Relaxed structures: R3m BaTiO3(11-20) on I4/m Ba2CaWO6(112)

2 cells of BaTiO3(11-20) on 1 of Ba2CaWO6(112), with [1-102] along [11-1]; the film is strained by +4.8% and +4.5% in the plane and −1.4% along its normal. The learned potential PET-MAD placed the film on the substrate, for up to three pairs of terminations. DFT then relaxed up to 6 Å on each side of the interface, with the rest of the substrate held and the rest of the film rigid, and the same atoms of each slab alone.

The interface (28 Ba, 7 Ca, 84 O, 14 Ti and 7 W atoms), relaxed in r2SCAN+rVV10:
140
Lattice="5.9258 0 0 0 8.3789 0 0 0 53.76" pbc="T T F"
O 4.606 4.196 7.143
O 2.257 8.37 7.095
Ca 0.295 8.373 8.023
Ba 3.056 2.011 8.122
Ba 3.057 6.352 8.129
O 0.136 2.302 8.276
O 0.151 6.066 8.295
W 5.855 4.183 8.444
O 1.758 4.173 9.056
O 4.311 8.374 9.751
O 1.525 0.033 9.915
O 4.895 4.179 9.962
Ca 2.935 4.186 11.142
O 2.953 6.454 11.135
W 2.965 8.373 11.127
O 3.018 1.917 11.191
Ba 5.922 1.959 11.258
Ba 0.003 6.404 11.26
O 1.609 0 12.533
O 4.326 8.325 12.533
O 1.363 4.189 12.779
O 4.572 4.244 12.779
Ca 0.004 0 14.137
Ba 2.967 2.095 14.137
O 5.892 2.269 14.099
W 0.004 4.189 14.137
Ba 2.967 6.284 14.137
O 0.042 6.11 14.175
O 1.362 4.135 15.495
O 4.571 4.189 15.495
O 4.325 0 15.742
O 1.608 0.054 15.742
W 2.966 0 17.1
O 3.004 1.921 17.138
Ba 0.003 2.095 17.1
Ca 2.966 4.189 17.1
Ba 0.003 6.284 17.1
O 2.928 6.458 17.062
O 1.607 0 18.458
O 4.324 8.325 18.458
O 1.361 4.189 18.705
O 4.57 4.244 18.705
O 5.89 2.269 20.025
Ca 0.002 0 20.063
Ba 2.965 2.095 20.063
W 0.002 4.189 20.063
O 0.04 6.11 20.101
Ba 2.965 6.284 20.063
O 1.36 4.135 21.421
O 4.569 4.189 21.421
O 4.323 0 21.668
O 1.606 0.054 21.668
W 2.963 0.008 23.031
O 3.008 1.926 23.045
Ba 0.007 2.083 23.012
Ca 2.962 4.188 23.034
Ba 0.009 6.31 23.009
O 2.928 6.46 22.989
O 1.59 0.013 24.367
O 4.331 8.338 24.369
O 4.615 4.222 24.628
O 1.373 4.195 24.657
Ca 5.901 0.006 25.995
O 0.043 2.302 26.021
W 5.91 4.202 25.975
O 0.073 6.108 26.013
Ba 2.933 6.291 25.997
Ba 2.933 2.043 26.066
O 4.56 4.232 27.346
O 1.529 4.226 27.386
O 1.603 0.04 27.534
O 4.276 0.055 27.564
O 2.964 2.313 28.846
O 2.951 6.327 28.826
Ba 5.87 6.281 28.845
Ti 2.891 8.191 28.808
Ba 5.862 2.005 28.873
Ti 2.815 4.116 28.907
O 1.515 4.256 30.18
O 4.471 4.265 30.218
O 1.477 0.037 30.281
O 4.493 0.015 30.291
Ba 2.878 2 31.629
O 5.906 2.278 31.612
Ti 5.734 4.09 31.631
Ba 2.88 6.259 31.648
O 5.924 6.378 31.629
Ti 5.805 8.217 31.609
O 4.531 0.042 33.011
O 1.548 4.234 33.033
O 4.497 4.244 32.992
O 1.545 0.04 33.055
Ba 5.851 2.043 34.411
O 2.954 2.225 34.414
Ti 2.8 4.062 34.412
Ba 5.851 6.233 34.411
O 2.954 6.415 34.414
Ti 2.8 8.252 34.412
O 1.558 0.03 35.793
O 4.521 0.032 35.824
O 1.558 4.219 35.793
O 4.521 4.222 35.824
Ba 2.888 2.043 37.197
O 5.917 2.225 37.2
Ti 5.763 4.062 37.198
Ba 2.888 6.233 37.197
O 5.917 6.415 37.2
Ti 5.763 8.252 37.198
O 1.558 0.032 38.61
O 4.521 0.03 38.579
O 1.558 4.222 38.61
O 4.521 4.219 38.579
Ba 5.851 2.043 39.983
O 2.954 2.225 39.986
Ti 2.8 4.062 39.984
Ba 5.851 6.233 39.983
O 2.954 6.415 39.986
Ti 2.8 8.252 39.984
O 1.558 0.03 41.365
O 4.521 0.032 41.396
O 1.558 4.219 41.365
O 4.521 4.222 41.396
Ba 2.913 2.035 42.733
Ba 2.913 6.225 42.733
O 5.914 2.223 42.805
Ti 5.768 4.045 42.806
O 5.914 6.413 42.805
Ti 5.768 8.235 42.806
O 1.542 0.03 44.027
O 1.542 4.219 44.027
O 4.615 0.053 44.265
O 4.615 4.242 44.265
O 3.027 2.217 45.497
Ti 2.656 4.067 45.452
O 3.027 6.407 45.497
Ti 2.656 8.256 45.452
Ba 5.915 2.041 45.636
Ba 5.915 6.231 45.636
O 1.422 0.021 46.664
O 1.422 4.211 46.664

The strained slab of R3m BaTiO3(11-20) alone (14 Ba, 42 O and 14 Ti atoms), relaxed in r2SCAN+rVV10:
70
Lattice="5.9258 0 0 0 8.3789 0 0 0 33.6" pbc="T T F"
O 4.104 4.26 7.296
O 1.109 0.046 7.435
Ba 5.684 6.235 8.291
Ba 5.83 2.115 8.426
Ti 2.469 0.021 8.539
O 3.05 6.702 8.541
O 2.972 2.015 8.556
Ti 3.084 3.889 8.643
O 1.35 4.279 9.419
O 4.677 0.122 9.873
O 4.344 4.169 10.004
O 1.515 0.07 10.114
Ba 2.862 6.281 11.213
O 5.898 6.334 11.229
Ti 5.792 8.2 11.241
O 0.061 2.33 11.262
Ti 5.795 4.115 11.32
Ba 2.937 1.979 11.354
O 4.501 0.054 12.639
O 1.599 4.246 12.628
O 4.568 4.228 12.688
O 1.541 0.033 12.751
Ba 5.874 2.045 14.064
O 2.977 2.226 14.067
Ti 2.823 4.064 14.065
Ba 5.874 6.234 14.064
O 2.977 6.416 14.067
Ti 2.823 8.253 14.065
O 1.582 0.031 15.446
O 1.582 4.221 15.446
O 4.544 0.033 15.477
O 4.544 4.223 15.477
Ba 2.911 2.045 16.85
O 0.014 2.226 16.853
Ti 5.786 4.064 16.851
Ba 2.911 6.234 16.85
O 0.014 6.416 16.853
Ti 5.786 8.253 16.851
O 4.545 0.031 18.232
O 4.545 4.221 18.232
O 1.581 0.033 18.263
O 1.581 4.223 18.263
Ba 5.874 2.045 19.636
O 2.977 2.226 19.639
Ti 2.823 4.064 19.637
Ba 5.874 6.234 19.636
O 2.977 6.416 19.639
Ti 2.823 8.253 19.637
O 1.582 0.031 21.018
O 4.544 0.033 21.049
O 1.582 4.221 21.018
O 4.544 4.223 21.049
Ba 2.936 2.037 22.386
Ba 2.936 6.226 22.386
O 0.012 2.224 22.458
Ti 5.792 4.046 22.458
O 0.012 6.414 22.458
Ti 5.792 8.236 22.458
O 1.565 0.031 23.68
O 1.565 4.22 23.68
O 4.638 0.054 23.918
O 4.638 4.244 23.918
O 3.051 2.218 25.149
Ti 2.679 4.068 25.105
O 3.051 6.408 25.149
Ti 2.679 8.258 25.105
Ba 0.013 2.043 25.289
Ba 0.013 6.232 25.289
O 1.446 0.023 26.317
O 1.446 4.212 26.317

The interface (28 Ba, 7 Ca, 84 O, 14 Ti and 7 W atoms), relaxed in r2SCAN+rVV10:
140
Lattice="5.9258 0 0 0 8.3789 0 0 0 53.76" pbc="T T F"
O 1.465 4.168 7.053
O 4.47 4.214 7.053
W 0.003 4.184 8.115
O 5.894 2.238 8.306
O 0.042 6.133 8.321
Ba 2.973 2.39 8.402
Ba 2.961 5.981 8.4
Ca 0.005 8.377 8.385
O 1.362 4.155 9.69
O 4.578 4.201 9.688
O 1.643 0.049 9.793
O 4.29 8.356 9.793
O 3.009 1.911 11.243
Ba 0.008 2.188 11.173
Ba 0.006 6.189 11.175
O 2.92 6.461 11.19
W 2.968 8.374 11.224
Ca 2.969 4.187 11.264
O 1.609 0 12.57
O 4.326 8.325 12.57
O 1.363 4.189 12.816
O 4.572 4.244 12.816
O 5.892 2.269 14.136
Ca 0.004 0 14.174
Ba 2.967 2.095 14.174
W 0.004 4.189 14.174
O 0.042 6.11 14.213
Ba 2.967 6.284 14.174
O 1.362 4.135 15.533
O 4.571 4.189 15.533
O 4.325 0 15.779
O 1.608 0.054 15.779
W 2.966 0 17.137
Ba 0.003 2.095 17.137
Ca 2.966 4.189 17.137
Ba 0.003 6.284 17.137
O 2.928 6.458 17.099
O 3.004 1.921 17.176
O 1.607 0 18.496
O 4.324 8.325 18.496
O 1.361 4.189 18.742
O 4.57 4.244 18.742
Ca 0.002 0 20.1
Ba 2.965 2.095 20.1
O 5.89 2.269 20.062
W 0.002 4.189 20.1
O 0.04 6.11 20.139
Ba 2.965 6.284 20.1
O 1.36 4.135 21.459
O 4.569 4.189 21.459
O 4.323 0 21.705
O 1.606 0.054 21.705
Ba 0.008 2.074 23.046
Ba 0.011 6.302 23.047
O 2.923 6.454 23.005
O 3.012 1.919 23.099
Ca 2.962 4.191 23.071
W 2.963 8.374 23.068
O 4.33 8.309 24.406
O 1.589 8.375 24.404
O 1.377 4.175 24.698
O 4.616 4.229 24.664
Ba 2.929 2.092 26.042
O 0.032 2.274 26.02
W 5.907 4.182 26.011
Ca 5.898 8.373 26.033
O 0.089 6.079 26.09
Ba 2.931 6.341 26.103
O 1.53 4.125 27.43
O 4.565 4.156 27.383
O 1.602 0.004 27.57
O 4.276 8.335 27.606
Ti 2.887 0.2 28.849
O 2.967 2.074 28.883
Ba 5.862 2.059 28.908
Ti 2.803 4.269 28.941
O 2.952 6.079 28.856
Ba 5.847 6.332 28.896
O 1.512 4.189 30.224
O 1.484 0.019 30.32
O 4.495 0.006 30.333
O 4.473 4.187 30.26
Ba 2.873 2.043 31.694
O 5.915 2.257 31.671
Ti 5.731 4.074 31.674
Ba 2.872 6.3 31.664
O 5.918 6.375 31.664
Ti 5.8 8.225 31.654
O 4.499 4.237 33.034
O 1.546 0.041 33.096
O 4.529 0.04 33.054
O 1.554 4.237 33.073
Ba 5.851 2.047 34.454
O 2.954 2.229 34.457
Ti 2.8 4.066 34.455
Ba 5.851 6.237 34.454
O 2.954 6.419 34.457
Ti 2.8 8.255 34.455
O 1.558 0.034 35.836
O 1.558 4.223 35.836
O 4.521 0.036 35.867
O 4.521 4.225 35.867
Ba 2.888 2.047 37.24
O 5.917 2.229 37.243
Ti 5.763 4.066 37.241
Ba 2.888 6.237 37.24
O 5.917 6.419 37.243
Ti 5.763 8.255 37.241
O 4.521 0.034 38.622
O 4.521 4.223 38.622
O 1.558 0.036 38.653
O 1.558 4.225 38.653
Ba 5.851 2.047 40.026
O 2.954 2.229 40.029
Ti 2.8 4.066 40.027
Ba 5.851 6.237 40.026
O 2.954 6.419 40.029
Ti 2.8 8.255 40.027
O 1.558 0.034 41.408
O 4.521 0.036 41.439
O 1.558 4.223 41.408
O 4.521 4.225 41.439
Ba 2.913 2.039 42.776
O 5.914 2.227 42.848
Ti 5.768 4.049 42.848
Ba 2.913 6.229 42.776
O 5.914 6.417 42.848
Ti 5.768 8.238 42.848
O 1.542 0.034 44.069
O 1.542 4.223 44.069
O 4.615 0.057 44.308
O 4.615 4.246 44.308
O 3.028 2.221 45.539
Ti 2.656 4.071 45.495
O 3.028 6.41 45.539
Ti 2.656 8.26 45.495
Ba 5.915 2.045 45.679
Ba 5.915 6.235 45.679
O 1.422 0.025 46.707
O 1.422 4.215 46.707
